Relaxed crystal structures

YSi5 (I4/mmm), relaxed in r2SCAN:
{"group": "I4/mmm", "cell": {"a": 5.815, "c": 12.982}, "sites": [["Y", "4c", 0, 0.5, 0], ["Si", "4e", 0, 0, 0.0968], ["Si", "16m", 0.2082, 0.2082, 0.3368]]}

YSi5 (Immm), relaxed in r2SCAN:
{"group": "Immm", "cell": {"a": 3.734, "b": 6.025, "c": 9.243}, "sites": [["Y", "2a", 0, 0, 0], ["Si", "2d", 0.5, 0, 0.5], ["Si", "8l", 0, 0.1962, 0.3282]]}

YSi5 (R-3m), relaxed in r2SCAN:
{"group": "R-3m", "cell": {"a": 3.885, "c": 55.717}, "sites": [["Y", "6c", 0, 0, 0.0352], ["Si", "6c", 0, 0, 0.3351], ["Si", "6c", 0, 0, 0.7404], ["Si", "6c", 0, 0, 0.0897], ["Si", "6c", 0, 0, 0.1318], ["Si", "6c", 0, 0, 0.4788]]}

YSi5 (P-4m2), relaxed in r2SCAN:
{"group": "P-4m2", "cell": {"a": 4.019, "c": 7.298}, "sites": [["Y", "1b", 0.5, 0.5, 0], ["Si", "2e", 0, 0, 0.156], ["Si", "2g", 0.5, 0, 0.3298], ["Si", "1c", 0.5, 0.5, 0.5]]}

YSi5 (P-3m1), relaxed in r2SCAN:
{"group": "P-3m1", "cell": {"a": 3.897, "c": 18.379}, "sites": [["Y", "2c", 0, 0, 0.1053], ["Si", "2d", "1/3", "2/3", 0.0058], ["Si", "2d", "2/3", "1/3", 0.2211], ["Si", "2d", "1/3", "2/3", 0.2658], ["Si", "2d", "1/3", "2/3", 0.3945], ["Si", "2c", 0, 0, 0.4357]]}

YSi5 (R-3m), relaxed in r2SCAN:
{"group": "R-3m", "cell": {"a": 7.696, "c": 86.885}, "sites": [["Y", "3a", 0, 0, 0], ["Y", "9e", 0.5, 0, 0], ["Y", "6c", 0, 0, 0.0454], ["Y", "18h", 0.5001, 0.4999, 0.0466], ["Si", "18h", 0.177, 0.823, 0.0239], ["Si", "18h", 0.8198, 0.1802, 0.0231], ["Si", "6c", 0, 0, 0.4038], ["Si", "18h", 0.8334, 0.1666, 0.0708], ["Si", "6c", 0, 0, 0.081], ["Si", "18h", 0.4999, 0.5001, 0.081], ["Si", "6c", 0, 0, 0.108], ["Si", "18h", 0.4997, 0.5003, 0.108], ["Si", "6c", 0, 0, 0.7835], ["Si", "18h", 0.1666, 0.8334, 0.1169], ["Si", "6c", 0, 0, 0.8107], ["Si", "18h", 0.1667, 0.8333, 0.1441], ["Si", "6c", 0, 0, 0.4864], ["Si", "18h", 0.8333, 0.1667, 0.1531]]}

YSi5 (P1), relaxed in r2SCAN:
{"group": "P1", "cell": {"a": 6.619, "b": 6.658, "c": 29.068, "alpha": 90.06, "beta": 89.94, "gamma": 119.8}, "sites": [["Y", "1a", 0.6667, 0, 0], ["Y", "1a", -0.0208, 0.6522, 0.0002], ["Y", "1a", 0.3304, 0.3354, 0.0003], ["Y", "1a", 0.6568, -0.007, 0.1402], ["Y", "1a", -0.0183, 0.6406, 0.1396], ["Y", "1a", 0.3323, 0.3453, 0.1393], ["Y", "1a", 0.6757, 0.0113, 0.8603], ["Y", "1a", -0.0219, 0.6637, 0.8603], ["Y", "1a", 0.3251, 0.3118, 0.8602], ["Si", "1a", 0.3233, 0.6906, 0.0691], ["Si", "1a", 0.6809, 0.6834, 0.072], ["Si", "1a", 0.627, 0.2981, 0.0707], ["Si", "1a", -0.008, 0.3059, 0.0717], ["Si", "1a", -0.007, -0.0043, 0.9324], ["Si", "1a", 0.6584, 0.3284, 0.9305], ["Si", "1a", 0.6123, 0.6613, 0.9281], ["Si", "1a", 0.3261, 0.9485, 0.9292], ["Si", "1a", 0.04, 0.3771, 0.9282], ["Si", "1a", -0.0001, -0.0059, 0.2099], ["Si", "1a", 0.3298, 0.6617, 0.2125], ["Si", "1a", 0.6617, 0.3257, 0.2125], ["Si", "1a", 0.6644, -0.0061, 0.2426], ["Si", "1a", -0.0041, 0.6624, 0.2427], ["Si", "1a", 0.3275, 0.3252, 0.2427], ["Si", "1a", 0.6625, -0.006, 0.3232], ["Si", "1a", -0.0056, 0.6613, 0.3233], ["Si", "1a", 0.3274, 0.327, 0.3232], ["Si", "1a", 0.3276, -0.0058, 0.3499], ["Si", "1a", -0.0062, 0.3279, 0.3501], ["Si", "1a", 0.6601, 0.6605, 0.3501], ["Si", "1a", 0.3272, -0.0056, 0.431], ["Si", "1a", -0.0065, 0.328, 0.4311], ["Si", "1a", 0.6599, 0.6609, 0.4311], ["Si", "1a", -0.0072, -0.0055, 0.4582], ["Si", "1a", 0.326, 0.6612, 0.4584], ["Si", "1a", 0.6593, 0.3278, 0.4584], ["Si", "1a", -0.0076, -0.0052, 0.54], ["Si", "1a", 0.3257, 0.6615, 0.5402], ["Si", "1a", 0.659, 0.3281, 0.5401], ["Si", "1a", 0.3263, -0.0049, 0.5674], ["Si", "1a", -0.0072, 0.328, 0.5673], ["Si", "1a", 0.66, 0.6616, 0.5673], ["Si", "1a", 0.3261, -0.0046, 0.6484], ["Si", "1a", -0.0076, 0.3281, 0.6484], ["Si", "1a", 0.6598, 0.6618, 0.6484], ["Si", "1a", 0.6596, -0.0054, 0.6753], ["Si", "1a", -0.006, 0.6618, 0.6753], ["Si", "1a", 0.3268, 0.3292, 0.6753], ["Si", "1a", 0.6575, -0.0073, 0.7559], ["Si", "1a", -0.0037, 0.6619, 0.7559], ["Si", "1a", 0.3271, 0.3317, 0.7559], ["Si", "1a", -0.0055, -0.0045, 0.7857], ["Si", "1a", 0.3275, 0.6625, 0.7891], ["Si", "1a", 0.6608, 0.3287, 0.7858]]}

YSi5 (P-3m1), relaxed in r2SCAN:
{"group": "P-3m1", "cell": {"a": 3.941, "c": 106.134}, "sites": [["Y", "2c", 0, 0, 0.0192], ["Y", "2c", 0, 0, 0.0578], ["Y", "2c", 0, 0, 0.0963], ["Y", "2c", 0, 0, 0.1349], ["Y", "2c", 0, 0, 0.1737], ["Y", "2c", 0, 0, 0.2111], ["Si", "2d", "1/3", "2/3", 0.0001], ["Si", "2d", "1/3", "2/3", 0.0386], ["Si", "2d", "2/3", "1/3", 0.0383], ["Si", "2d", "1/3", "2/3", 0.0773], ["Si", "2d", "2/3", "1/3", 0.0767], ["Si", "2d", "1/3", "2/3", 0.116], ["Si", "2d", "2/3", "1/3", 0.1152], ["Si", "2d", "1/3", "2/3", 0.1548], ["Si", "2d", "2/3", "1/3", 0.1538], ["Si", "2d", "1/3", "2/3", 0.1934], ["Si", "2d", "2/3", "1/3", 0.192], ["Si", "2d", "2/3", "1/3", 0.2313], ["Si", "2c", 0, 0, 0.2396], ["Si", "2c", 0, 0, 0.2617], ["Si", "2d", "1/3", "2/3", 0.2686], ["Si", "2d", "1/3", "2/3", 0.2909], ["Si", "2d", "2/3", "1/3", 0.298], ["Si", "2d", "2/3", "1/3", 0.3204], ["Si", "2d", "1/3", "2/3", 0.3276], ["Si", "2d", "1/3", "2/3", 0.3498], ["Si", "2c", 0, 0, 0.3569], ["Si", "2c", 0, 0, 0.3791], ["Si", "2d", "2/3", "1/3", 0.3862], ["Si", "2d", "2/3", "1/3", 0.4084], ["Si", "2d", "1/3", "2/3", 0.4155], ["Si", "2d", "1/3", "2/3", 0.4378], ["Si", "2c", 0, 0, 0.4449], ["Si", "2c", 0, 0, 0.4671], ["Si", "2d", "2/3", "1/3", 0.4742], ["Si", "2d", "2/3", "1/3", 0.4964]]}

YSi5 (P3), relaxed in r2SCAN:
{"group": "P3", "cell": {"a": 6.651, "c": 28.959}, "sites": [["Y", "3d", 0.6706, -0.0004, 0], ["Y", "3d", 0.6583, -0.0142, 0.1417], ["Y", "3d", 0.6824, 0.017, 0.8588], ["Si", "1a", 0, 0, 0.0737], ["Si", "1b", "1/3", "2/3", 0.0683], ["Si", "3d", 0.9556, 0.3333, 0.0725], ["Si", "1a", 0, 0, 0.9297], ["Si", "1c", "2/3", "1/3", 0.9315], ["Si", "3d", 0.6205, 0.6675, 0.9271], ["Si", "1b", "1/3", "2/3", 0.2143], ["Si", "1c", "2/3", "1/3", 0.2104], ["Si", "3d", 0.6827, 0.0021, 0.2391], ["Si", "3d", 0.6696, 0.0007, 0.3195], ["Si", "3d", 0.3343, -0.0005, 0.3468], ["Si", "3d", 0.334, -0.0003, 0.4281], ["Si", "1a", 0, 0, 0.4552], ["Si", "1b", "1/3", "2/3", 0.4557], ["Si", "1c", "2/3", "1/3", 0.4555], ["Si", "1a", 0, 0, 0.5373], ["Si", "1b", "1/3", "2/3", 0.5377], ["Si", "1c", "2/3", "1/3", 0.5375], ["Si", "3d", 0.3332, 0.0003, 0.5648], ["Si", "3d", 0.3333, 0.0004, 0.6462], ["Si", "3d", 0.6659, -0.0007, 0.6731], ["Si", "3d", 0.6639, -0.0029, 0.7541], ["Si", "1a", 0, 0, 0.7841], ["Si", "1b", "1/3", "2/3", 0.7876], ["Si", "1c", "2/3", "1/3", 0.7841]]}

Y9Si46 (P321), no spin, relaxed in r2SCAN:
{"group": "P321", "cell": {"a": 6.642, "c": 29.176}, "sites": [["Y", "3e", 0.3303, 0, 0], ["Y", "6g", 0.0168, 0.3346, 0.8597], ["Si", "2c", 0, 0, 0.0703], ["Si", "2c", 0, 0, 0.2145], ["Si", "2c", 0, 0, 0.4593], ["Si", "2d", "1/3", "2/3", 0.211], ["Si", "2d", "1/3", "2/3", 0.4592], ["Si", "2d", "1/3", "2/3", 0.5406], ["Si", "2d", "1/3", "2/3", 0.7855], ["Si", "2d", "1/3", "2/3", 0.9318], ["Si", "6g", 0.0003, 0.6669, 0.5679], ["Si", "6g", 0.0004, 0.667, 0.6487], ["Si", "6g", 0.0006, 0.334, 0.3245], ["Si", "6g", 0.0029, 0.3361, 0.2442], ["Si", "6g", 0.0474, 0.6677, 0.0723]]}

YSi5 (P-1), relaxed in r2SCAN:
{"group": "P-1", "cell": {"a": 7.687, "b": 6.657, "c": 29.068, "alpha": 94.33, "beta": 90.01, "gamma": 89.97}, "sites": [["Y", "2i", 0.1277, 0.258, -0.002], ["Y", "2i", 0.6285, 0.2398, -0.0011], ["Y", "2i", 0.1255, 0.2974, 0.14], ["Y", "2i", 0.6251, 0.2969, 0.1399], ["Y", "2i", 0.3742, 0.8117, 0.138], ["Y", "2i", 0.8755, 0.7821, 0.138], ["Si", "2i", 0.1053, 0.9535, 0.0705], ["Si", "2i", 0.6405, 0.9479, 0.0722], ["Si", "2i", 0.1473, 0.5939, 0.0699], ["Si", "2i", 0.5994, 0.5889, 0.0688], ["Si", "2i", 0.3744, 0.1329, 0.0693], ["Si", "2i", 0.8754, 0.4211, 0.0715], ["Si", "2i", 0.1256, 0.6552, 0.2125], ["Si", "2i", 0.6237, 0.6545, 0.2122], ["Si", "2i", 0.3751, 0.1571, 0.2133], ["Si", "2i", 0.8756, 0.1528, 0.2108], ["Si", "2i", 0.1239, 0.3317, 0.2433], ["Si", "2i", 0.6265, 0.3316, 0.2432], ["Si", "2i", 0.3749, 0.8316, 0.2432], ["Si", "2i", 0.8746, 0.8318, 0.2428], ["Si", "2i", 0.1243, 0.3584, 0.3241], ["Si", "2i", 0.6257, 0.3584, 0.324], ["Si", "2i", 0.3749, 0.8589, 0.3241], ["Si", "2i", 0.8747, 0.8589, 0.3238], ["Si", "2i", 0.1246, 0.0339, 0.3509], ["Si", "2i", 0.625, 0.034, 0.3509], ["Si", "2i", 0.375, 0.5338, 0.3506], ["Si", "2i", 0.8749, 0.5349, 0.3509], ["Si", "2i", 0.1249, 0.0609, 0.4322], ["Si", "2i", 0.625, 0.0609, 0.4322], ["Si", "2i", 0.3751, 0.5607, 0.432], ["Si", "2i", 0.875, 0.5613, 0.4322], ["Si", "2i", 0.1252, 0.7364, 0.4593], ["Si", "2i", 0.6249, 0.7365, 0.4593], ["Si", "2i", 0.375, 0.2366, 0.4593], ["Si", "2i", 0.8749, 0.2367, 0.4593]]}

Y2Si3 (Imm2), relaxed in r2SCAN:
{"group": "Imm2", "cell": {"a": 3.907, "b": 8.142, "c": 6.665}, "sites": [["Y", "4d", 0, 0.2388, 0], ["Si", "2a", 0, 0, 0.6187], ["Si", "2b", 0.5, 0, 0.8301], ["Si", "2b", 0.5, 0, 0.1829]]}

YSi5 (P2/m), relaxed in r2SCAN:
{"group": "P2/m", "cell": {"a": 6.711, "b": 3.874, "c": 56.744, "beta": 90.04}, "sites": [["Y", "2m", -0.0004, 0, 0.0377], ["Y", "2n", 0.5005, 0.5, 0.0357], ["Y", "2m", 0.0022, 0, 0.1072], ["Y", "2n", 0.5033, 0.5, 0.1089], ["Y", "2m", 0.0032, 0, 0.1792], ["Y", "2n", 0.4949, 0.5, 0.1774], ["Si", "2m", 0.3315, 0, 0.0028], ["Si", "2n", 0.8352, 0.5, 0.0033], ["Si", "2m", 0.6289, 0, 0.0716], ["Si", "2n", 0.8382, 0.5, 0.0738], ["Si", "2n", 0.1857, 0.5, 0.0718], ["Si", "2n", 0.1304, 0.5, 0.1443], ["Si", "2m", 0.3374, 0, 0.1422], ["Si", "2m", 0.6847, 0, 0.1442], ["Si", "2m", 0.3324, 0, 0.2156], ["Si", "2n", 0.8303, 0.5, 0.2152], ["Si", "2m", -0.0024, 0, 0.2311], ["Si", "2n", 0.4986, 0.5, 0.2311], ["Si", "2m", -0.0019, 0, 0.2724], ["Si", "2n", 0.4983, 0.5, 0.2724], ["Si", "2m", 0.6649, 0, 0.2859], ["Si", "2n", 0.1651, 0.5, 0.2858], ["Si", "2m", 0.6655, 0, 0.3274], ["Si", "2n", 0.1652, 0.5, 0.3274], ["Si", "2m", 0.3321, 0, 0.3411], ["Si", "2n", 0.8321, 0.5, 0.3411], ["Si", "2m", 0.3324, 0, 0.3827], ["Si", "2n", 0.8325, 0.5, 0.3827], ["Si", "2m", -0.0007, 0, 0.3964], ["Si", "2n", 0.4992, 0.5, 0.3963], ["Si", "2m", -0.0004, 0, 0.4379], ["Si", "2n", 0.4995, 0.5, 0.4379], ["Si", "2m", 0.6663, 0, 0.4516], ["Si", "2n", 0.1663, 0.5, 0.4516], ["Si", "2m", 0.6666, 0, 0.4932], ["Si", "2n", 0.1666, 0.5, 0.4932]]}

Y2Si3 (Pnma), relaxed in r2SCAN:
{"group": "Pnma", "cell": {"a": 7.843, "b": 7.977, "c": 6.813}, "sites": [["Y", "8d", 0.1288, 0.0034, 0.2425], ["Si", "4c", 0.1255, 0.25, 0.9034], ["Si", "4c", 0.3648, 0.25, 0.4208], ["Si", "4c", 0.3946, 0.25, 0.0695]]}

YSi5 (Pm), relaxed in r2SCAN:
{"group": "Pm", "cell": {"a": 6.699, "b": 3.871, "c": 56.833, "beta": 90.04}, "sites": [["Y", "1a", 0, 0, 0.0368], ["Y", "1b", 0.5003, 0.5, 0.0336], ["Y", "1a", -0.0012, 0, 0.106], ["Y", "1b", 0.4998, 0.5, 0.1083], ["Y", "1a", -0.0011, 0, 0.1783], ["Y", "1b", 0.4898, 0.5, 0.1767], ["Y", "1a", -0.0002, 0, 0.9619], ["Y", "1b", 0.4993, 0.5, 0.9647], ["Y", "1a", -0.0038, 0, 0.8923], ["Y", "1b", 0.4975, 0.5, 0.8909], ["Y", "1a", -0.0038, 0, 0.8209], ["Y", "1b", 0.4962, 0.5, 0.8212], ["Si", "1b", 0.1166, 0.5, -0.0005], ["Si", "1a", 0.3311, 0, -0.0009], ["Si", "1a", 0.6846, 0, -0.0009], ["Si", "1a", 0.6186, 0, 0.071], ["Si", "1b", 0.8316, 0.5, 0.0712], ["Si", "1b", 0.1842, 0.5, 0.0713], ["Si", "1b", 0.1253, 0.5, 0.1433], ["Si", "1a", 0.3323, 0, 0.1414], ["Si", "1a", 0.6806, 0, 0.1435], ["Si", "1a", 0.6209, 0, 0.9273], ["Si", "1b", 0.8332, 0.5, 0.9282], ["Si", "1b", 0.1831, 0.5, 0.9272], ["Si", "1a", 0.3295, 0, 0.8557], ["Si", "1b", 0.8308, 0.5, 0.8552], ["Si", "1a", 0.6644, 0, 0.8567], ["Si", "1b", 0.1622, 0.5, 0.8563], ["Si", "1a", 0.3276, 0, 0.2148], ["Si", "1b", 0.8261, 0.5, 0.2144], ["Si", "1a", -0.0072, 0, 0.2303], ["Si", "1b", 0.4941, 0.5, 0.2303], ["Si", "1a", -0.0069, 0, 0.2715], ["Si", "1b", 0.4935, 0.5, 0.2716], ["Si", "1a", 0.6598, 0, 0.2851], ["Si", "1b", 0.1601, 0.5, 0.285], ["Si", "1a", 0.6603, 0, 0.3266], ["Si", "1b", 0.1601, 0.5, 0.3265], ["Si", "1a", 0.3268, 0, 0.3402], ["Si", "1b", 0.8269, 0.5, 0.3402], ["Si", "1a", 0.3271, 0, 0.3817], ["Si", "1b", 0.8272, 0.5, 0.3817], ["Si", "1a", -0.0062, 0, 0.3954], ["Si", "1b", 0.4938, 0.5, 0.3954], ["Si", "1a", -0.0059, 0, 0.4369], ["Si", "1b", 0.494, 0.5, 0.4369], ["Si", "1a", 0.6607, 0, 0.4506], ["Si", "1b", 0.1607, 0.5, 0.4506], ["Si", "1a", 0.661, 0, 0.4921], ["Si", "1b", 0.161, 0.5, 0.4921], ["Si", "1a", 0.3276, 0, 0.5058], ["Si", "1b", 0.8276, 0.5, 0.5058], ["Si", "1a", 0.3279, 0, 0.5473], ["Si", "1b", 0.8279, 0.5, 0.5473], ["Si", "1a", -0.0055, 0, 0.561], ["Si", "1b", 0.4945, 0.5, 0.561], ["Si", "1a", -0.0052, 0, 0.6024], ["Si", "1b", 0.4948, 0.5, 0.6024], ["Si", "1a", 0.6615, 0, 0.6161], ["Si", "1b", 0.1614, 0.5, 0.6161], ["Si", "1a", 0.6617, 0, 0.6576], ["Si", "1b", 0.1617, 0.5, 0.6576], ["Si", "1a", 0.3283, 0, 0.6713], ["Si", "1b", 0.8284, 0.5, 0.6713], ["Si", "1a", 0.3287, 0, 0.7128], ["Si", "1b", 0.8286, 0.5, 0.7128], ["Si", "1a", -0.0047, 0, 0.7264], ["Si", "1b", 0.4953, 0.5, 0.7264], ["Si", "1a", -0.0044, 0, 0.7676], ["Si", "1b", 0.4958, 0.5, 0.7676], ["Si", "1a", 0.6623, 0, 0.7834], ["Si", "1b", 0.1625, 0.5, 0.7833]]}

YSi5 (R-3m), relaxed in r2SCAN:
{"group": "R-3m", "cell": {"a": 3.864, "c": 169.918}, "sites": [["Y", "6c", 0, 0, 0.0447], ["Y", "6c", 0, 0, 0.0679], ["Y", "6c", 0, 0, 0.3481], ["Si", "6c", 0, 0, 0.0266], ["Si", "6c", 0, 0, 0.0859], ["Si", "6c", 0, 0, 0.0997], ["Si", "6c", 0, 0, 0.1228], ["Si", "6c", 0, 0, 0.1367], ["Si", "6c", 0, 0, 0.1782], ["Si", "6c", 0, 0, 0.1921], ["Si", "6c", 0, 0, 0.2527], ["Si", "6c", 0, 0, 0.2776], ["Si", "6c", 0, 0, 0.3304], ["Si", "6c", 0, 0, 0.3657], ["Si", "6c", 0, 0, 0.3903], ["Si", "6c", 0, 0, 0.4376], ["Si", "6c", 0, 0, 0.4515], ["Si", "6c", 0, 0, 0.4931]]}

YSi2 (R-3m), relaxed in r2SCAN:
{"group": "R-3m", "cell": {"a": 3.928, "c": 27.142}, "sites": [["Y", "6c", 0, 0, 0.0725], ["Si", "6c", 0, 0, 0.3376], ["Si", "6c", 0, 0, 0.1847]]}

YSi5 (P-3m1), relaxed in r2SCAN:
{"group": "P-3m1", "cell": {"a": 3.89, "c": 110.891}, "sites": [["Y", "2d", "2/3", "1/3", 0.0231], ["Y", "2d", "2/3", "1/3", 0.0588], ["Y", "2c", 0, 0, 0.105], ["Y", "2c", 0, 0, 0.1407], ["Y", "2d", "1/3", "2/3", 0.1869], ["Y", "2d", "1/3", "2/3", 0.2223], ["Si", "2d", "1/3", "2/3", 0.0044], ["Si", "2c", 0, 0, 0.0398], ["Si", "2d", "1/3", "2/3", 0.042], ["Si", "2c", 0, 0, 0.0774], ["Si", "2d", "2/3", "1/3", 0.0863], ["Si", "2d", "1/3", "2/3", 0.1217], ["Si", "2d", "2/3", "1/3", 0.1239], ["Si", "2d", "1/3", "2/3", 0.1593], ["Si", "2c", 0, 0, 0.1682], ["Si", "2d", "2/3", "1/3", 0.2037], ["Si", "2c", 0, 0, 0.2056], ["Si", "2d", "2/3", "1/3", 0.2417], ["Si", "2d", "1/3", "2/3", 0.2497], ["Si", "2d", "1/3", "2/3", 0.2708], ["Si", "2c", 0, 0, 0.2777], ["Si", "2c", 0, 0, 0.299], ["Si", "2d", "2/3", "1/3", 0.3059], ["Si", "2d", "2/3", "1/3", 0.3272], ["Si", "2d", "1/3", "2/3", 0.3341], ["Si", "2d", "1/3", "2/3", 0.3554], ["Si", "2c", 0, 0, 0.3624], ["Si", "2c", 0, 0, 0.3836], ["Si", "2d", "2/3", "1/3", 0.3906], ["Si", "2d", "2/3", "1/3", 0.4119], ["Si", "2d", "1/3", "2/3", 0.4188], ["Si", "2d", "1/3", "2/3", 0.4401], ["Si", "2c", 0, 0, 0.447], ["Si", "2c", 0, 0, 0.4683], ["Si", "2d", "2/3", "1/3", 0.4753], ["Si", "2d", "2/3", "1/3", 0.4965]]}
